Relaxed surfaces of MgPtO4H2 (C2/m)

Miller indices refer to the conventional cell with roughly a = 9.2 Å, b = 3.1 Å, c = 5.4 Å, beta = 101.5°. A slab's termination, or an adsorbate's site, needn't be the most stable one. Unless it was free, the lattice is the bulk crystal's, which may come from another functional.

A (100) slab (6 H, 3 Mg, 12 O and 3 Pt atoms), relaxed in r2SCAN:
24
Lattice="3.1231 0 0 0 5.3282 0 0 0 27.4901" pbc="T T F"
H 0 0.369 7.217
O 0 0.165 8.156
O 1.562 2.749 8.218
Pt 0 1.919 9.201
Mg 1.562 4.548 9.197
O 1.562 1.041 10.171
O 0 3.659 10.211
H 0 3.512 11.214
H 1.562 1.055 11.726
O 1.562 0.913 12.73
O 0 3.507 12.763
Mg 0 0 13.745
Pt 1.562 2.664 13.745
O 0 1.822 14.727
O 1.562 4.415 14.76
H 1.562 4.273 15.764
H 0 1.816 16.276
O 0 1.669 17.279
O 1.562 4.287 17.319
Mg 1.562 0.78 18.293
Pt 0 3.409 18.289
O 1.562 2.58 19.272
O 0 5.164 19.334
H 0 4.959 20.273

A (10-1) slab (10 H, 5 Mg, 20 O and 5 Pt atoms), relaxed in r2SCAN:
40
Lattice="3.1231 0 0 0 9.9161 0 0 0 25.0456" pbc="T T F"
H 0 3.756 7.17
O 0 4.719 7.195
O 0 9.584 7.19
Pt 1.562 0.777 7.706
Mg 1.562 5.737 7.688
H 0 8.133 7.756
O 0 2.016 8.03
O 0 7.17 8.058
O 1.562 0.694 9.683
O 1.562 5.769 9.75
H 1.562 9.591 9.942
Mg 0 2.074 10.054
Pt 0 7.005 10.069
H 1.562 4.317 10.272
O 1.562 3.333 10.513
O 1.562 8.253 10.452
O 0 1.859 12.12
O 0 6.77 12.089
H 0 5.793 12.329
Pt 1.562 3.092 12.523
Mg 1.562 8.05 12.523
H 0 0.391 12.717
O 0 4.325 12.926
O 0 9.33 12.956
O 1.562 2.851 14.533
O 1.562 7.847 14.594
H 1.562 1.867 14.773
Mg 0 4.109 14.992
Pt 0 9.095 14.976
H 1.562 6.509 15.103
O 1.562 0.415 15.296
O 1.562 5.489 15.362
O 0 4.167 17.015
O 0 8.93 16.988
Pt 1.562 5.407 17.34
H 0 7.967 17.29
Mg 1.562 0.447 17.357
O 0 1.464 17.851
H 0 2.428 17.876
O 0 6.515 17.856

A (001) slab (6 H, 3 Mg, 12 O and 3 Pt atoms), relaxed in r2SCAN with the first 11 atoms held:
24
Lattice="3.1231 0 0 -1.5615 4.6325 0 0 0 29.8335" pbc="T T F"
O 1.562 0.856 11.846
H 1.562 1.815 12.156
O 1.562 3.37 12.419
Pt 0 4.203 13.409
O 0 0.404 14.4
H 0 1.959 14.662
O 0 2.918 14.973
Mg 1.562 3.774 16.039
O 0 4.631 17.104
H 1.562 0.957 17.415
O 1.562 2.512 17.677
O 1.562 4.451 7.119
Pt 1.562 0.422 8.143
O 0 1.262 9.176
H 0 2.793 9.362
O 0 3.769 9.699
Mg 0 0.024 10.779
Pt 0 3.347 18.668
O 1.562 4.19 19.648
H 0 1.114 19.913
O 0 2.066 20.238
Mg 1.562 3 21.312
O 0 3.458 22.409
H 0 3.96 23.221

A (31-1) slab (10 H, 5 Mg, 20 O and 5 Pt atoms), relaxed in r2SCAN:
40
Lattice="6.176 0 0 3.0125 5.8592 0 0 0 26.5088" pbc="T T F"
H 5.591 4.084 6.904
O 5.892 4.196 7.808
O 3.018 3.697 7.893
Mg 7.525 4.112 8.973
Pt 4.351 4.125 9.106
H 4.345 1.006 9.262
O 4.569 0.216 9.77
O 1.603 0.099 9.852
O 6.009 3.953 10.38
O 2.846 3.962 10.451
H 3.012 3.138 11.002
Mg 6.167 0.003 11.166
Pt 6.1 5.817 11.167
H 6.044 2.757 11.353
O 3.145 1.85 11.923
O 6.174 1.92 11.918
O 4.603 5.603 12.491
O 7.635 5.67 12.496
H 4.716 4.769 13.057
Mg 1.579 1.685 13.254
Pt 4.667 1.685 13.254
H 7.632 4.46 13.451
O 4.712 3.559 14.013
O 7.744 3.626 14.018
O 3.161 1.45 14.591
O 6.19 1.52 14.586
H 3.291 0.613 15.156
Mg 3.168 3.367 15.343
Pt 6.247 3.412 15.342
H 0.147 0.232 15.507
O 3.325 5.267 16.058
O 6.338 5.276 16.129
O 4.765 3.154 16.739
O 7.732 3.271 16.656
H 4.989 2.364 17.247
Pt 7.996 5.104 17.403
Mg 4.822 5.118 17.536
O 3.153 5.532 18.616
O 6.455 5.033 18.701
H 6.756 5.146 19.605

A (20-1) slab (6 H, 3 Mg, 12 O and 3 Pt atoms), relaxed in r2SCAN with the first 8 atoms held:
24
Lattice="3.1231 0 0 1.5615 6.473 0 0 0 24.4999" pbc="T T F"
O 1.562 0.475 10.923
Pt 1.562 5.658 11.023
O 3.123 4.367 11.122
H 3.123 3.247 12.232
O 3.123 2.436 12.83
Mg 1.562 1.071 12.904
O 1.562 6.178 12.979
H 1.562 5.367 13.576
O 3.123 2.99 7.27
O 3.123 0.501 7.409
Pt 1.562 1.731 7.447
H 1.562 5.925 8.403
Mg 3.123 3.81 9.105
O 1.562 5.127 9.076
O 1.562 2.388 9.311
H 1.562 1.553 9.921
O 1.562 4.237 14.658
Pt 3.123 2.948 14.773
O 1.562 1.667 14.89
H 1.562 0.421 16.243
Mg 1.562 4.949 16.551
O 3.123 3.436 16.765
O 3.123 6.074 16.765
H 3.123 2.594 17.233

A (10-2) slab (16 H, 8 Mg, 32 O and 8 Pt atoms), relaxed in r2SCAN with the first 30 atoms held:
64
Lattice="3.1231 0 0 0 18.4377 0 0 0 26.4032" pbc="T T F"
H 1.562 8.103 11.124
O 1.562 9.11 11.148
O 0 18.373 11.213
O 1.562 6.537 11.316
O 0 15.8 11.381
H 0 16.807 11.405
Pt 1.562 1.016 11.925
Mg 0 10.235 11.925
H 0 3.663 12.445
O 0 4.67 12.469
O 1.562 13.932 12.535
O 0 2.097 12.637
O 1.562 11.359 12.702
H 1.562 12.367 12.727
Mg 1.562 5.795 13.246
Pt 0 15.014 13.246
O 1.562 0.23 13.79
H 1.562 17.66 13.766
O 0 9.492 13.856
O 0 6.919 14.024
H 0 7.927 14.048
O 1.562 16.095 13.958
Mg 0 1.355 14.568
Pt 1.562 10.574 14.568
H 0 13.22 15.087
O 0 14.228 15.112
O 1.562 5.052 15.177
O 1.562 2.479 15.345
O 0 11.655 15.279
H 1.562 3.487 15.369
H 0 3.504 6.431
O 0 4.202 7.082
H 1.562 17.572 7.72
Mg 1.562 4.987 7.955
O 1.562 18.283 8.357
O 0 8.804 8.452
O 0 6.214 8.714
H 0 7.221 8.678
Mg 0 0.585 9.276
Pt 1.562 9.73 9.258
H 0 12.837 9.478
O 0 13.758 9.756
O 1.562 4.376 9.909
O 0 10.817 9.937
O 1.562 1.792 10.053
H 1.562 2.789 10.097
Pt 0 5.457 10.597
Mg 1.562 14.548 10.593
Pt 0 6.166 15.887
Mg 1.562 15.34 15.934
O 0 0.416 16.222
H 0 17.761 16.2
O 1.562 9.793 16.448
O 0 16.518 16.437
H 1.562 8.795 16.456
O 1.562 7.115 16.662
Pt 1.562 1.31 17.158
Mg 0 11.04 17.225
O 0 2.184 17.99
O 1.562 11.865 18.037
O 1.562 15.611 18.297
Pt 0 16.881 18.342
O 1.562 18.191 18.501
H 1.562 12.62 18.624

A (20-3) slab (12 H, 6 Mg, 24 O and 6 Pt atoms), relaxed in r2SCAN with the first 19 atoms held:
48
Lattice="3.1231 0 0 1.5615 14.0598 0 0 0 25.1247" pbc="T T F"
O 1.562 9.742 10.625
H 1.562 8.737 10.696
O 1.562 7.196 11.034
Mg 3.123 10.935 11.293
O 3.123 0.613 11.553
H 1.562 13.133 11.891
O 1.562 12.127 11.962
Pt 1.562 1.757 12.16
H 3.123 4.44 12.429
O 3.123 5.446 12.358
O 3.123 2.9 12.767
Mg 1.562 6.638 13.026
O 3.123 10.377 13.285
H 3.123 8.836 13.624
O 3.123 7.831 13.694
Pt 1.562 11.52 13.892
O 1.562 1.149 14.091
H 1.562 0.144 14.161
O 3.123 12.663 14.499
H 3.123 3.683 6.476
O 3.123 4.443 7.053
Mg 1.562 5.308 7.843
O 3.123 9.182 7.989
H 3.123 7.607 8.344
O 3.123 6.613 8.471
H 3.123 13.28 8.619
Pt 1.562 10.183 8.698
O 1.562 0.165 8.803
O 3.123 11.331 9.269
Mg 3.123 1.03 9.558
O 1.562 4.904 9.847
O 1.562 2.346 10.23
H 1.562 3.344 10.183
Pt 3.123 6.051 10.422
Mg 3.123 2.36 14.808
O 1.562 5.893 14.784
H 1.562 4.801 14.865
O 1.562 3.581 15.217
Pt 3.123 6.91 15.596
H 1.562 9.85 15.846
O 1.562 10.837 15.814
O 1.562 7.958 16.271
Mg 3.123 12.146 16.489
Pt 1.562 4.172 17.072
O 3.123 5.502 17.103
O 3.123 2.909 17.173
O 1.562 13.007 17.26
H 1.562 13.797 17.797

A (11-2) slab (24 H, 12 Mg, 48 O and 12 Pt atoms), relaxed in r2SCAN:
96
Lattice="7.9903 0 0 -2.5455 9.44 0 0 0 26.4236" pbc="T T F"
O 1.71 6.421 6.871
Pt 3.027 7.528 7.437
O 4.848 8.027 7.728
O -0.121 1.293 7.829
O -1.546 5.984 7.781
H 5.764 6.703 7.78
H 7.217 2.084 7.875
O 6.289 3.264 7.874
H 4.086 4.139 7.951
H 4.381 1.347 8.149
Mg 0.316 6.195 8.156
Mg 1.74 1.514 8.343
O 3.594 1.785 8.481
O 2.93 9.079 8.655
O 4.121 4.561 8.824
Pt 6.09 4.61 9.18
Pt 4.846 9.342 9.187
O 0.079 4.854 9.629
O 1.357 0.089 9.702
O 0.409 7.523 9.705
H -0.244 8.305 9.744
O 1.61 2.847 9.838
H 0.941 3.604 9.853
Mg 3.672 3.002 10.09
Mg 2.355 7.89 10.24
H 6.333 2.492 10.595
O 5.673 3.248 10.625
H 5.028 7.2 10.619
O 4.364 7.966 10.616
O 7.27 1.209 10.736
O 5.975 5.969 10.74
Pt 1.225 1.439 11.229
Pt -0.051 6.174 11.175
O 1.918 6.422 11.621
O 3.187 1.694 11.671
H 4.075 0.455 11.84
O 3.473 4.342 11.786
H 2.824 5.107 11.785
O 2.187 9.121 11.812
Mg 5.481 4.584 12.192
Mg 4.225 9.297 12.205
O 0.797 0.059 12.644
H 0.181 4.053 12.587
O -0.475 4.816 12.602
H -1.094 8.733 12.618
O -0.18 7.466 12.728
O 1.09 2.757 12.751
Pt 3.052 2.986 13.216
Pt 1.775 7.703 13.208
O 5.007 3.223 13.696
O 3.737 7.931 13.673
O 6.576 1.189 13.779
H 5.92 1.955 13.805
O 5.301 5.873 13.821
H 4.645 6.636 13.837
Mg 0.602 1.392 14.218
Mg -0.654 6.105 14.231
H 3.297 0.793 14.584
O 2.64 1.568 14.612
H 2.003 5.582 14.639
O 1.354 6.346 14.638
O 2.908 4.267 14.803
O 1.64 8.995 14.752
Pt 4.878 4.515 15.249
Pt 3.602 9.25 15.195
O 0.102 0.04 15.687
O -1.148 4.72 15.684
O 0.463 2.723 15.808
H -0.201 3.489 15.804
O -0.847 7.441 15.799
H -1.506 8.196 15.829
Mg 2.472 2.799 16.184
Mg 1.155 7.687 16.333
H 3.885 7.084 16.571
O 3.217 7.841 16.586
O 6.015 1.16 16.721
H 5.07 2.383 16.679
O 4.418 3.166 16.719
O 4.748 5.835 16.795
Pt -0.019 1.346 17.237
Pt -1.263 6.079 17.244
O 0.706 6.128 17.6
O 1.896 1.61 17.769
O 1.233 8.903 17.943
Mg 3.086 9.174 18.081
Mg 4.511 4.494 18.267
H 0.446 9.342 18.275
H 0.74 6.55 18.473
O -1.462 7.425 18.549
H 5.6 8.604 18.549
H -0.938 3.986 18.644
O 6.373 4.705 18.643
O 4.948 9.396 18.595
O -0.021 2.662 18.696
Pt 1.8 3.161 18.986
O 3.117 4.268 19.553

A (203) slab (14 H, 7 Mg, 28 O and 7 Pt atoms), relaxed in r2SCAN with the first 33 atoms held:
56
Lattice="3.1231 0 0 -1.5615 15.6646 0 0 0 29.1021" pbc="T T F"
Pt 1.562 10.014 11.483
O 1.562 13.925 11.825
H 1.562 7.48 11.91
O 1.562 0.449 11.997
Mg 1.562 4.364 12.261
O 1.562 8.279 12.525
H 1.562 1.248 12.611
O 0 10.466 12.696
Pt 0 14.378 13.038
O 1.562 2.625 13.381
H 0 11.843 13.465
O 0 4.812 13.552
Mg 0 8.727 13.816
O 0 12.642 14.08
H 0 5.611 14.166
O 1.562 14.83 14.251
Pt 0 3.077 14.593
O 0 6.988 14.936
H 0 0.542 15.02
O 1.562 9.176 15.107
Mg 1.562 13.091 15.371
O 0 1.341 15.635
H 1.562 9.975 15.722
O 1.562 3.529 15.806
Pt 1.562 7.441 16.149
O 1.562 11.352 16.491
H 1.562 4.906 16.576
O 0 13.54 16.662
Mg 1.562 1.79 16.926
O 1.562 5.705 17.19
H 0 14.339 17.277
O 0 7.893 17.361
Pt 0 11.804 17.704
O 0 1.839 7.303
Pt 1.562 1.739 8.468
H 0 14.781 8.628
O 1.562 5.015 8.785
O 0 15.415 9.352
O 0 1.83 9.802
Pt 0 5.478 9.894
H 0 2.786 10.298
O 0 9.816 10.308
Mg 1.562 15.657 10.744
O 0 3.905 11.031
O 1.562 6.073 11.066
O 0 1.718 18.126
H 0 9.308 18.136
Mg 0 6.222 18.534
O 0 10.096 18.751
O 1.562 12.303 18.883
H 0 1.804 19.077
O 1.562 6.27 19.712
Mg 1.562 10.672 20.097
H 1.562 6.482 20.643
O 0 10.646 21.275
H 0 10.873 22.202
